Relaxed point defects in Ba2CdTe3 (Pnma)

Each is one defect in a periodic cell, named by the atoms that it adds and removes. Nearby atoms may have rearranged, and its site needn't be the most stable one. Unless it was free, the lattice is the bulk crystal's, which may come from another functional.

One Te vacancy (Ba24Cd12Te35), relaxed in r2SCAN+rVV10:
71
Lattice="9.8461 4.7611 0 -19.6921 4.7611 0 0 0 19.1365" pbc="T T T"
Ba -2.666 1.155 0.73
Ba -12.337 5.96 0.798
Ba -2.475 5.976 0.775
Te 1.097 5.925 1.366
Te -8.742 5.989 1.372
Te 4.92 3.519 1.89
Te -14.722 3.613 1.886
Te -4.85 3.585 1.871
Cd -16.903 5.931 2.101
Cd 3.64 5.934 2.589
Cd -6.194 5.995 2.594
Te -1.75 1.182 4.108
Ba -9.085 3.574 4.078
Ba 0.802 3.63 4.162
Te -11.697 5.945 4.232
Te -1.873 5.973 4.232
Ba -9.034 8.274 4.172
Te -16.666 5.961 5.214
Ba 5.649 3.542 5.399
Ba -14.068 3.604 5.428
Te -6.777 5.9 5.366
Te 3.069 5.994 5.36
Ba -4.127 3.567 5.466
Cd -1.232 1.177 6.904
Cd -11.117 5.938 6.983
Cd -1.276 5.98 6.985
Te -9.707 3.574 7.734
Te 0.109 3.579 7.716
Te -9.723 8.322 7.73
Te -3.76 1.177 8.146
Te -13.657 5.956 8.181
Te -3.801 5.952 8.208
Ba -17.169 5.956 8.745
Ba 2.526 5.949 8.828
Ba -7.32 5.954 8.841
Ba -12.336 3.575 10.3
Ba -2.485 3.562 10.302
Ba 7.359 3.568 10.301
Te -6.012 3.564 10.946
Te 3.829 3.562 10.931
Te -6.024 8.352 10.935
Te -0.095 1.189 11.425
Te -0.101 5.946 11.441
Te -9.944 5.955 11.446
Cd -8.555 3.567 12.171
Cd 1.298 3.565 12.172
Cd -8.546 8.338 12.179
Ba 4.203 5.948 13.643
Ba -15.481 5.953 13.653
Ba -5.635 5.953 13.653
Te -12.845 3.571 13.801
Te -3 3.567 13.829
Te 6.847 3.573 13.825
Te -7.935 3.57 14.926
Te 1.911 3.571 14.933
Te -7.925 8.331 14.942
Ba -0.7 1.189 15.071
Ba -0.713 5.95 15.093
Ba -10.556 5.954 15.089
Cd -13.474 3.567 16.549
Cd -3.601 3.546 16.583
Cd 6.255 3.593 16.58
Te 4.765 5.946 17.243
Te -5.019 5.936 17.273
Te -14.857 5.966 17.275
Te -10.962 3.587 17.808
Te -1.084 3.502 17.878
Te -10.914 8.385 17.869
Ba -7.438 3.58 18.423
Ba 2.46 3.554 18.435
Ba -7.344 8.329 18.438
